Crystal record: TaNbInB (P-3m1)

This crystal was built from HfNbInC (P-3m1; itself a constructed crystal) by replacing Hf by Ta, then replacing C by B.

The geometry is from PBEsol (our DFT code, 420 eV cutoff) under symmetry constraints. Values from the machine-learned potential MACE-MPA-0 and r2SCAN (our DFT code) follow a separate relaxation.

Computing times, on virtual CPUs of a shared AMD EPYC server
Method | k-points | One run
PBEsol (our DFT code) | 14×14×3 | 46 s on 1 CPU
MGGAC (VASP) | 14×14×3 | not given
r2SCAN (our DFT code) | 14×14×3 | 62 s on 1 CPU
MACE-MPA-0 | n/a | under 1 s on 1 CPU
PBEsol+DMFT (w2dynamics) | 12×12×2 | not given
One run is the wall time to compute the 8-atom cell from scratch, at fixed geometry with those k-points, plus any analysis of its bands, orbitals and charges, which differs between methods. DMFT's k-points and times are for primitive cells, which can have fewer atoms, and one run covers its bands and all the iterations of its loop.

The density of states is a broadened average over interpolated bands, and can be 20% or more from the value at the Fermi level itself.

The crystal is trigonal, P-3m1 (No. 164), with a = 3.201 Å, c = 14.473 Å. Its sites are B 1a (0, 0, 0), 1b (0, 0, 1/2); Nb 2d (1/3, 2/3, 0.4144); In 2d (2/3, 1/3, 0.2500); Ta 2d (1/3, 2/3, 0.0849).

At 0 K, PBEsol finds no imaginary vibration at the zone centre.

Formation energy (eV/atom): PBEsol gives −0.424, MACE-MPA-0 gives −0.344, r2SCAN gives −0.466
Volume per atom (Å³): PBEsol gives 16.05, MACE-MPA-0 gives 16.53, r2SCAN gives 16.36
Bulk modulus (GPa): PBEsol gives 164, MACE-MPA-0 gives 147, r2SCAN gives 161
Density of states at E_F (states/eV per atom): PBEsol gives 0.25, r2SCAN gives 0.25
Shear modulus (GPa): PBEsol gives 97, MACE-MPA-0 gives 71, r2SCAN gives 98
Debye temperature from elasticity (K): PBEsol gives 402, MACE-MPA-0 gives 347, r2SCAN gives 405
Highest phonon at Γ (cm⁻¹): PBEsol gives 704, MACE-MPA-0 gives 513, r2SCAN gives 696

It has no band gap in PBEsol, and the states at the Fermi level are mainly Nb d and Ta d. Dynamical mean-field theory (PBEsol+DMFT in w2dynamics; U = 3 eV and J = 0.48 eV on Nb d) describes the paramagnet at 600 K. Such results depend on U and J. The paramagnet is a Fermi liquid. It has a mass enhancement of 1.0 and no large unscreened d moment.